Relaxed structures from a DFT study of these cases:
- Ta (Im-3m)
- pseudomorphic Ta on TiN(111), with a full layer of O in the places of the next N

They can include metastable forms and reference structures, such as a clean host or a free molecule. Learned potentials proposed many of the starting structures, and made any amorphous part.

Whole layers (N3O2TaTi4), relaxed in r2SCAN+rVV10 with the first 4 atoms held:
10
Lattice="2.5869 -1.4935 0 0 2.9871 0 0 0 31.2" pbc="T T F"
O 0 0 2
Ti 1.725 0 2.95
N 0.862 1.494 4.17
Ti 0 0 5.389
N 1.725 0 6.619
Ti 0.862 1.494 7.862
N 0 0 9.074
Ti 1.725 0 10.175
O 0.862 1.494 11.57
Ta 0 0 13.008

Whole layers (N3O2TaTi4, net moment 0.2 μB), relaxed in r2SCAN+rVV10 with the first 4 atoms held:
10
Lattice="2.5869 -1.4935 0 0 2.9871 0 0 0 31.2" pbc="T T F"
O 0 0 2
Ti 1.725 0 2.95
N 0.862 1.494 4.17
Ti 0 0 5.389
N 1.725 0 6.617
Ti 0.862 1.494 7.861
N 0 0 9.058
Ti 1.725 0 10.214
O 0.862 1.494 11.396
Ta 0.862 1.494 13.353

Whole layers (N3O2TaTi4), relaxed in r2SCAN+rVV10 with the first 4 atoms held:
10
Lattice="2.5869 -1.4935 0 0 2.9871 0 0 0 31.2" pbc="T T F"
O 0 0 2
Ti 1.725 0 2.95
N 0.862 1.494 4.17
Ti 0 0 5.389
N 1.725 0 6.626
Ti 0.863 1.493 7.863
N 0 2.987 9.064
Ti 1.725 -0.001 10.177
O 0.863 1.492 11.606
Ta 1.725 -0.001 13.074

Whole layers (N3O2TaTi4), relaxed in PBEsol with the first 4 atoms held:
10
Lattice="2.5869 -1.4935 0 0 2.9871 0 0 0 31.2" pbc="T T F"
O 0 0 2
Ti 1.725 0 2.95
N 0.862 1.494 4.17
Ti 0 0 5.389
N 1.725 0 6.604
Ti 0.862 1.494 7.838
N 0 0 9.024
Ti 1.725 0 10.173
O 0.862 1.494 11.349
Ta 0.862 1.494 13.299

Whole layers (N3O2TaTi4), relaxed in rev-vdW-DF2 with the first 4 atoms held:
10
Lattice="2.5869 -1.4935 0 0 2.9871 0 0 0 31.2" pbc="T T F"
O 0 0 2
Ti 1.725 0 2.95
N 0.862 1.494 4.17
Ti 0 0 5.389
N 1.725 0 6.621
Ti 0.862 1.494 7.866
N 0 0 9.065
Ti 1.725 0 10.227
O 0.862 1.494 11.419
Ta 0.862 1.494 13.389

Whole layers (N3O2TaTi4), relaxed in RPBE with the first 4 atoms held:
10
Lattice="2.5869 -1.4935 0 0 2.9871 0 0 0 31.2" pbc="T T F"
O 0 0 2
Ti 1.725 0 2.95
N 0.862 1.494 4.17
Ti 0 0 5.389
N 1.725 0 6.651
Ti 0.862 1.494 7.915
N 0 0 9.134
Ti 1.725 0 10.307
O 0.862 1.494 11.544
Ta 0.862 1.494 13.525

Whole layers (N3O2Ta2Ti4), relaxed in r2SCAN+rVV10 with the first 4 atoms held:
11
Lattice="2.5869 -1.4935 0 0 2.9871 0 0 0 31.2" pbc="T T F"
O 0 0 2
Ti 1.725 0 2.95
N 0.862 1.494 4.17
Ti 0 0 5.389
N 1.725 0 6.617
Ti 0.862 1.494 7.848
N 0 0 9.058
Ti 1.725 0 10.228
O 0.862 1.494 11.346
Ta 0.862 1.494 13.388
Ta 1.725 0 15.853

Whole layers (N3O2Ta2Ti4), relaxed in r2SCAN+rVV10 with the first 4 atoms held:
11
Lattice="2.5869 -1.4935 0 0 2.9871 0 0 0 31.2" pbc="T T F"
O 0 0 2
Ti 1.725 0 2.95
N 0.862 1.494 4.17
Ti 0 0 5.389
N 1.724 0 6.615
Ti 0.862 1.494 7.845
N 2.586 -1.493 9.057
Ti 1.724 0.001 10.223
O 0.862 1.494 11.345
Ta 0.86 1.498 13.392
Ta 0.146 2.733 15.842

Whole layers (N3O2Ta2Ti4), relaxed in r2SCAN+rVV10 with the first 4 atoms held:
11
Lattice="2.5869 -1.4935 0 0 2.9871 0 0 0 31.2" pbc="T T F"
O 0 0 2
Ti 1.725 0 2.95
N 0.862 1.494 4.17
Ti 0 0 5.389
N 1.725 -0.001 6.615
Ti 0.864 1.491 7.842
N 0 2.986 9.055
Ti 1.724 0.002 10.226
O 0.862 1.493 11.347
Ta 0.883 1.454 13.408
Ta 2.171 -0.775 15.766

Whole layers (N3O2Ta2Ti4), relaxed in r2SCAN+rVV10 with the first 4 atoms held:
11
Lattice="2.5869 -1.4935 0 0 2.9871 0 0 0 31.2" pbc="T T F"
O 0 0 2
Ti 1.725 0 2.95
N 0.862 1.494 4.17
Ti 0 0 5.389
N 1.725 0.001 6.623
Ti 0.863 1.494 7.864
N 0 0 9.069
Ti 1.725 0.001 10.179
O 0.869 1.505 11.585
Ta 1.791 0.115 13.041
Ta 2.428 1.219 15.413

Whole layers (N3O2Ta2Ti4), relaxed in r2SCAN+rVV10 with the first 4 atoms held:
11
Lattice="2.5869 -1.4935 0 0 2.9871 0 0 0 31.2" pbc="T T F"
O 0 0 2
Ti 1.725 0 2.95
N 0.862 1.494 4.17
Ti 0 0 5.389
N 1.725 0 6.623
Ti 0.862 1.494 7.864
N 0 0 9.067
Ti 1.725 0 10.174
O 0.862 1.493 11.597
Ta 1.725 0 13.055
Ta 0.863 1.493 15.507

Whole layers (N3O2Ta2Ti4), relaxed in r2SCAN+rVV10 with the first 4 atoms held:
11
Lattice="2.5869 -1.4935 0 0 2.9871 0 0 0 31.2" pbc="T T F"
O 0 0 2
Ti 1.725 0 2.95
N 0.862 1.494 4.17
Ti 0 0 5.389
N 1.724 0.002 6.624
Ti 0.859 1.498 7.862
N 2.585 -1.491 9.069
Ti 1.724 0.002 10.175
O 0.866 1.487 11.603
Ta 1.714 0.019 13.09
Ta 0.429 2.244 15.391

Whole layers (N3O2Ta2Ti4), relaxed in r2SCAN+rVV10 with the first 4 atoms held:
11
Lattice="2.5869 -1.4935 0 0 2.9871 0 0 0 31.2" pbc="T T F"
O 0 0 2
Ti 1.725 0 2.95
N 0.862 1.494 4.17
Ti 0 0 5.389
N 1.724 0 6.622
Ti 0.862 1.492 7.865
N 2.586 1.491 9.075
Ti 1.723 -0.004 10.176
O 0.867 1.501 11.565
Ta 0.016 0.027 13.029
Ta 1.3 -0.734 15.326

Whole layers (N3O2Ta2Ti4), relaxed in r2SCAN+rVV10 with the first 4 atoms held:
11
Lattice="2.5869 -1.4935 0 0 2.9871 0 0 0 31.2" pbc="T T F"
O 0 0 2
Ti 1.725 0 2.95
N 0.862 1.494 4.17
Ti 0 0 5.389
N 1.725 0 6.622
Ti 0.863 1.494 7.865
N 0.002 0 9.075
Ti 1.728 0 10.176
O 0.854 1.493 11.564
Ta 2.555 1.493 13.029
Ta 2.571 0 15.326

Whole layers (N3O2Ta2Ti4), relaxed in r2SCAN+rVV10 with the first 4 atoms held:
11
Lattice="2.5869 -1.4935 0 0 2.9871 0 0 0 31.2" pbc="T T F"
O 0 0 2
Ti 1.725 0 2.95
N 0.862 1.494 4.17
Ti 0 0 5.389
N 1.724 0 6.622
Ti 0.862 1.494 7.865
N 2.586 -1.492 9.074
Ti 1.723 0.003 10.176
O 0.867 1.486 11.564
Ta 0.015 2.96 13.028
Ta 1.3 0.735 15.325

Whole layers (N3O2Ta2Ti4), relaxed in PBEsol with the first 4 atoms held:
11
Lattice="2.5869 -1.4935 0 0 2.9871 0 0 0 31.2" pbc="T T F"
O 0 0 2
Ti 1.725 0 2.95
N 0.862 1.494 4.17
Ti 0 0 5.389
N 1.724 0.002 6.612
Ti 0.859 1.498 7.839
N 2.586 -1.491 9.039
Ti 1.724 0.002 10.132
O 0.866 1.487 11.571
Ta 1.712 0.023 13.028
Ta 0.423 2.254 15.32

Whole layers (N3O2Ta2Ti4), relaxed in rev-vdW-DF2 with the first 4 atoms held:
11
Lattice="2.5869 -1.4935 0 0 2.9871 0 0 0 31.2" pbc="T T F"
O 0 0 2
Ti 1.725 0 2.95
N 0.862 1.494 4.17
Ti 0 0 5.389
N 1.723 0.002 6.629
Ti 0.859 1.499 7.867
N 2.585 -1.49 9.078
Ti 1.723 0.003 10.189
O 0.864 1.491 11.634
Ta 1.709 0.026 13.12
Ta 0.423 2.254 15.432

Whole layers (N3O2Ta2Ti4), relaxed in RPBE with the first 4 atoms held:
11
Lattice="2.5869 -1.4935 0 0 2.9871 0 0 0 31.2" pbc="T T F"
O 0 0 2
Ti 1.725 0 2.95
N 0.862 1.494 4.17
Ti 0 0 5.389
N 1.724 0.002 6.659
Ti 0.86 1.498 7.914
N 2.585 -1.491 9.148
Ti 1.724 0.001 10.274
O 0.864 1.49 11.772
Ta 1.711 0.025 13.283
Ta 0.428 2.246 15.632

Whole layers (N3O2Ta3Ti4), relaxed in r2SCAN+rVV10 with the first 4 atoms held:
12
Lattice="2.5869 -1.4935 0 0 2.9871 0 0 0 31.2" pbc="T T F"
O 0 0 2
Ti 1.725 0 2.95
N 0.862 1.494 4.17
Ti 0 0 5.389
N 1.723 0.002 6.624
Ti 0.859 1.498 7.864
N 2.584 -1.49 9.07
Ti 1.723 0.003 10.175
O 0.866 1.492 11.604
Ta 1.727 0.028 13.078
Ta 0.443 2.267 15.474
Ta 1.739 1.513 17.833

Whole layers (N3O2Ta3Ti4), relaxed in r2SCAN+rVV10 with the first 4 atoms held:
12
Lattice="2.5869 -1.4935 0 0 2.9871 0 0 0 31.2" pbc="T T F"
O 0 0 2
Ti 1.725 0 2.95
N 0.862 1.494 4.17
Ti 0 0 5.389
N 1.725 -0.001 6.622
Ti 0.862 1.492 7.865
N 2.586 1.492 9.075
Ti 1.722 -0.003 10.176
O 0.867 1.495 11.566
Ta 0.002 0.032 13.018
Ta 1.285 -0.715 15.408
Ta 2.578 0.025 17.765

Whole layers (N3O2Ta3Ti4, net moment 0.2 μB), relaxed in r2SCAN+rVV10 with the first 4 atoms held:
12
Lattice="2.5869 -1.4935 0 0 2.9871 0 0 0 31.2" pbc="T T F"
O 0 0 2
Ti 1.725 0 2.95
N 0.862 1.494 4.17
Ti 0 0 5.389
N 1.725 0 6.621
Ti 0.863 1.495 7.865
N 0 2.986 9.074
Ti 1.723 -0.003 10.177
O 0.868 1.503 11.551
Ta 0.01 0.016 13.013
Ta 1.302 -0.735 15.382
Ta 0.002 2.985 17.702

Whole layers (N3O2Ta3Ti4), relaxed in r2SCAN+rVV10 with the first 4 atoms held:
12
Lattice="2.5869 -1.4935 0 0 2.9871 0 0 0 31.2" pbc="T T F"
O 0 0 2
Ti 1.725 0 2.95
N 0.862 1.494 4.17
Ti 0 0 5.389
N 1.725 -0.001 6.616
Ti 0.864 1.491 7.847
N 0.002 -0.001 9.059
Ti 1.724 0.003 10.221
O 0.865 1.492 11.357
Ta 0.889 1.47 13.401
Ta 2.173 -0.751 15.87
Ta 0.88 -0.006 18.213

Whole layers (N3O2Ta3Ti4), relaxed in r2SCAN+rVV10 with the first 4 atoms held:
12
Lattice="2.5869 -1.4935 0 0 2.9871 0 0 0 31.2" pbc="T T F"
O 0 0 2
Ti 1.725 0 2.95
N 0.862 1.494 4.17
Ti 0 0 5.389
N 1.724 0.002 6.624
Ti 0.86 1.499 7.864
N 2.586 -1.49 9.07
Ti 1.723 0.003 10.175
O 0.862 1.489 11.604
Ta 1.7 0.011 13.079
Ta 0.406 2.239 15.475
Ta 0.411 0.74 17.834

Whole layers (N3O2Ta3Ti4), relaxed in r2SCAN+rVV10 with the first 4 atoms held:
12
Lattice="2.5869 -1.4935 0 0 2.9871 0 0 0 31.2" pbc="T T F"
O 0 0 2
Ti 1.725 0 2.95
N 0.862 1.494 4.17
Ti 0 0 5.389
N 1.726 0 6.624
Ti 0.868 1.493 7.864
N 0.004 0 9.07
Ti 1.728 0 10.175
O 0.858 1.498 11.603
Ta 1.745 0.018 13.078
Ta 1.732 1.52 15.475
Ta 0.428 2.262 17.833

Whole layers (N3O2Ta3Ti4), relaxed in r2SCAN+rVV10 with the first 4 atoms held:
12
Lattice="2.5869 -1.4935 0 0 2.9871 0 0 0 31.2" pbc="T T F"
O 0 0 2
Ti 1.725 0 2.95
N 0.862 1.494 4.17
Ti 0 0 5.389
N 1.727 0 6.624
Ti 0.869 1.494 7.864
N 0.005 0 9.069
Ti 1.729 0 10.175
O 0.86 1.49 11.604
Ta 1.748 -0.018 13.078
Ta 1.737 1.468 15.475
Ta 0.436 0.724 17.834

Whole layers (N3O2Ta3Ti4, net moment 0.2 μB), relaxed in r2SCAN+rVV10 with the first 4 atoms held:
12
Lattice="2.5869 -1.4935 0 0 2.9871 0 0 0 31.2" pbc="T T F"
O 0 0 2
Ti 1.725 0 2.95
N 0.862 1.494 4.17
Ti 0 0 5.389
N 1.727 0 6.623
Ti 0.868 1.494 7.863
N 0.005 0 9.07
Ti 1.73 0 10.175
O 0.854 1.493 11.592
Ta 1.729 0 13.071
Ta 1.722 1.493 15.444
Ta 1.706 -0.001 17.764

Whole layers (N3O2Ta3Ti4, net moment 0.2 μB), relaxed in r2SCAN+rVV10 with the first 4 atoms held:
12
Lattice="2.5869 -1.4935 0 0 2.9871 0 0 0 31.2" pbc="T T F"
O 0 0 2
Ti 1.725 0 2.95
N 0.862 1.494 4.17
Ti 0 0 5.389
N 1.724 0.002 6.623
Ti 0.86 1.499 7.864
N 2.585 -1.489 9.07
Ti 1.723 0.005 10.175
O 0.868 1.486 11.593
Ta 1.725 0.003 13.072
Ta 0.436 2.236 15.445
Ta 1.738 -0.019 17.766

Whole layers (N3O2Ta3Ti4), relaxed in r2SCAN+rVV10 with the first 4 atoms held:
12
Lattice="2.5869 -1.4935 0 0 2.9871 0 0 0 31.2" pbc="T T F"
O 0 0 2
Ti 1.725 0 2.95
N 0.862 1.494 4.17
Ti 0 0 5.389
N 1.724 0.001 6.616
Ti 0.862 1.496 7.847
N 2.586 1.494 9.059
Ti 1.721 -0.003 10.221
O 0.861 1.494 11.357
Ta 0.88 1.515 13.401
Ta 2.162 0.749 15.87
Ta 0.868 0.004 18.213

Whole layers (N3O2Ta3Ti4), relaxed in r2SCAN+rVV10 with the first 4 atoms held:
12
Lattice="2.5869 -1.4935 0 0 2.9871 0 0 0 31.2" pbc="T T F"
O 0 0 2
Ti 1.725 0 2.95
N 0.862 1.494 4.17
Ti 0 0 5.389
N 1.725 0.001 6.616
Ti 0.864 1.496 7.848
N 0 2.987 9.059
Ti 1.722 -0.005 10.22
O 0.863 1.494 11.361
Ta 0.874 1.514 13.394
Ta 2.157 0.749 15.845
Ta 0.861 1.492 18.145

Whole layers (N3O2Ta3Ti4), relaxed in r2SCAN+rVV10 with the first 4 atoms held:
12
Lattice="2.5869 -1.4935 0 0 2.9871 0 0 0 31.2" pbc="T T F"
O 0 0 2
Ti 1.725 0 2.95
N 0.862 1.494 4.17
Ti 0 0 5.389
N 1.725 0 6.616
Ti 0.863 1.492 7.848
N 2.586 -1.492 9.059
Ti 1.721 0.006 10.22
O 0.862 1.494 11.361
Ta 0.872 1.476 13.394
Ta 2.154 -0.743 15.844
Ta 0.858 1.502 18.145

Whole layers (N3O2Ta3Ti4), relaxed in r2SCAN+rVV10 with the first 4 atoms held:
12
Lattice="2.5869 -1.4935 0 0 2.9871 0 0 0 31.2" pbc="T T F"
O 0 0 2
Ti 1.725 0 2.95
N 0.862 1.494 4.17
Ti 0 0 5.389
N 1.724 0 6.616
Ti 0.862 1.493 7.845
N 0.001 2.986 9.057
Ti 1.725 -0.001 10.22
O 0.862 1.495 11.359
Ta 0.87 1.48 13.383
Ta 1.617 0.187 15.888
Ta 0.323 2.428 18.214

Whole layers (N3O2Ta3Ti4), relaxed in PBEsol with the first 4 atoms held:
12
Lattice="2.5869 -1.4935 0 0 2.9871 0 0 0 31.2" pbc="T T F"
O 0 0 2
Ti 1.725 0 2.95
N 0.862 1.494 4.17
Ti 0 0 5.389
N 1.724 0.001 6.611
Ti 0.86 1.498 7.84
N 2.585 -1.49 9.04
Ti 1.722 0.005 10.132
O 0.867 1.485 11.562
Ta 1.723 0.003 13.011
Ta 0.431 2.24 15.371
Ta 1.732 -0.013 17.662

Whole layers (N3O2Ta3Ti4), relaxed in rev-vdW-DF2 with the first 4 atoms held:
12
Lattice="2.5869 -1.4935 0 0 2.9871 0 0 0 31.2" pbc="T T F"
O 0 0 2
Ti 1.725 0 2.95
N 0.862 1.494 4.17
Ti 0 0 5.389
N 1.724 0.002 6.629
Ti 0.86 1.498 7.868
N 2.585 -1.49 9.08
Ti 1.722 0.004 10.19
O 0.866 1.487 11.626
Ta 1.722 0.004 13.105
Ta 0.435 2.234 15.487
Ta 1.737 -0.021 17.807

Whole layers (N3O2Ta3Ti4), relaxed in RPBE with the first 4 atoms held:
12
Lattice="2.5869 -1.4935 0 0 2.9871 0 0 0 31.2" pbc="T T F"
O 0 0 2
Ti 1.725 0 2.95
N 0.862 1.494 4.17
Ti 0 0 5.389
N 1.724 0.002 6.658
Ti 0.86 1.498 7.915
N 2.585 -1.489 9.149
Ti 1.722 0.004 10.274
O 0.866 1.487 11.761
Ta 1.721 0.006 13.269
Ta 0.44 2.228 15.692
Ta 1.742 -0.026 18.063
